Relaxed structures: InP/Hg0.5Zn0.1875Mg0.3125S0.1875Se0.8125 on InP(110)

Each layer is strained to the substrate's lattice, and an alloy is one quasirandom cell.

Bulk Hg0.5Zn0.1875Mg0.3125S0.1875Se0.8125, strained in its (110) plane (8 Hg, 5 Mg, 3 S, 13 Se and 3 Zn atoms), relaxed in r2SCAN+rVV10:
32
Lattice="8.3226 0 0 0 11.77 0 0 0 8.4796" pbc="T T T"
Se 6.289 4.341 0.911
S 2.166 10.413 0.946
S 2.027 4.496 1.003
Mg 0.014 5.852 1.01
Hg 4.16 5.906 0.975
Se 6.19 10.292 0.998
Mg 0.057 11.685 1.016
Zn 4.146 11.669 1.015
Se 4.139 1.313 3.022
Hg 2.085 2.998 3.071
Se 8.238 7.329 3.087
Mg 6.233 8.883 3.149
Hg 2.024 8.957 3.081
Se 0.03 1.29 3.161
Hg 6.248 2.92 3.158
Se 4.18 7.405 3.159
Se 2.092 4.44 5.292
Hg 4.203 11.765 5.321
Mg 8.277 11.751 5.343
Se 6.225 4.278 5.44
Hg 4.215 6.025 5.419
Hg 8.27 6.012 5.399
Se 6.307 10.132 5.385
Se 2.011 10.268 5.387
Se 8.19 1.423 7.442
Hg 2.057 2.915 7.448
Zn 6.22 2.864 7.449
S 4.252 7.554 7.464
Zn 6.204 8.845 7.484
Mg 2.193 8.877 7.515
Se 4.247 1.429 7.562
Se 8.298 7.53 7.563

A superlattice of the two layers (16 Hg, 32 In, 10 Mg, 32 P, 6 S, 26 Se and 6 Zn atoms), relaxed in r2SCAN:
128
Lattice="8.3226 0 0 0 11.77 0 0 0 33.6045" pbc="T T T"
P 6.241 4.389 0.953
P 2.089 10.298 0.972
P 6.227 10.257 0.976
P 2.091 4.548 1.123
In 4.226 5.914 1.103
In 8.269 5.885 1.147
In 4.166 11.725 1.117
In 8.312 11.699 1.094
P 4.167 1.518 3.123
P 8.32 1.513 3.092
In 2.084 2.983 3.132
In 6.243 2.993 3.089
P 4.167 7.422 3.137
In 2.081 8.899 3.085
In 6.24 8.895 3.117
P 8.316 7.424 3.158
In 0.008 0.06 5.191
In 4.158 0.054 5.213
P 2.08 4.453 5.216
P 6.246 4.455 5.184
In 0.003 5.932 5.223
In 4.162 5.923 5.199
P 2.082 10.348 5.189
P 6.246 10.364 5.198
P 0.004 1.52 7.276
P 4.163 1.52 7.295
In 2.084 2.99 7.298
In 6.245 2.987 7.271
P 0.003 7.41 7.294
P 4.165 7.412 7.263
In 2.083 8.882 7.27
In 6.246 8.882 7.271
P 6.244 4.466 9.349
In 4.167 5.939 9.338
In 0.002 0.048 9.355
In 4.166 0.05 9.379
P 2.087 4.47 9.368
In 0.002 5.934 9.372
P 2.085 10.348 9.355
P 6.246 10.347 9.357
P 0.001 1.536 11.421
In 2.085 2.997 11.445
In 6.247 3.01 11.439
P 4.169 7.403 11.415
In 2.081 8.865 11.427
In 6.251 8.876 11.437
P 4.17 1.529 11.456
P 0.001 7.392 11.459
In 0.005 0.089 13.514
In 4.167 0.061 13.545
P 2.083 4.456 13.54
P 6.252 4.453 13.547
In 4.166 5.914 13.482
P 2.076 10.379 13.478
P 6.257 10.37 13.503
In 0.009 5.95 13.569
In 6.252 2.854 15.543
P 4.152 7.474 15.484
In 6.293 8.822 15.514
In 2.044 8.873 15.509
In 2.077 2.893 15.552
P 0.015 1.442 15.653
P 4.152 1.434 15.687
P 0.025 7.368 15.683
Hg 4.129 6.009 17.437
Zn 4.113 11.75 17.518
S 2.062 4.381 17.621
S 2.156 10.373 17.586
Se 6.28 4.383 17.695
Mg 0.085 5.81 17.663
Se 6.175 10.333 17.701
Mg 0.064 11.701 17.65
Se 4.134 1.232 19.654
Hg 2.092 2.917 19.734
Se 8.238 7.308 19.715
Hg 2.056 8.894 19.735
Se 0.026 1.227 19.839
Se 4.182 7.318 19.784
Mg 6.205 8.83 19.806
Hg 6.234 2.833 19.864
Se 2.084 4.398 21.921
Hg 8.264 5.973 22.02
Se 6.314 10.072 22.04
Se 2.012 10.217 22.037
Hg 4.212 11.701 21.963
Mg 8.281 11.696 22.016
Se 6.22 4.239 22.115
Hg 4.212 5.988 22.065
Se 8.183 1.379 24.103
Zn 6.222 2.837 24.128
Hg 2.054 2.866 24.072
S 4.233 7.498 24.128
Zn 6.19 8.781 24.137
Se 4.252 1.39 24.194
Se 8.287 7.468 24.205
Mg 2.171 8.812 24.151
S 2.147 10.369 26.046
Se 6.304 4.304 26.072
S 2.035 4.439 26.124
Mg 0.039 5.806 26.14
Hg 4.165 5.861 26.134
Se 6.175 10.235 26.128
Mg 0.032 11.63 26.142
Zn 4.134 11.622 26.113
Se 4.134 1.246 28.13
Hg 2.069 2.921 28.18
Se 8.229 7.312 28.189
Hg 2.015 8.939 28.189
Se 0.023 1.204 28.304
Hg 6.249 2.841 28.295
Se 4.164 7.37 28.315
Mg 6.211 8.845 28.287
Se 2.085 4.35 30.405
Hg 8.277 5.916 30.446
Hg 4.22 11.702 30.432
Hg 4.201 5.934 30.541
Se 6.311 10.065 30.539
Se 2.015 10.214 30.52
Mg 8.277 11.696 30.503
Se 6.228 4.224 30.563
Se 8.209 1.469 32.542
Se 4.256 1.514 32.58
Se 8.249 7.457 32.626
Mg 2.164 8.759 32.596
Zn 6.249 2.972 32.696
S 4.251 7.445 32.653
Zn 6.169 8.865 32.701
Hg 2.049 3.087 32.767
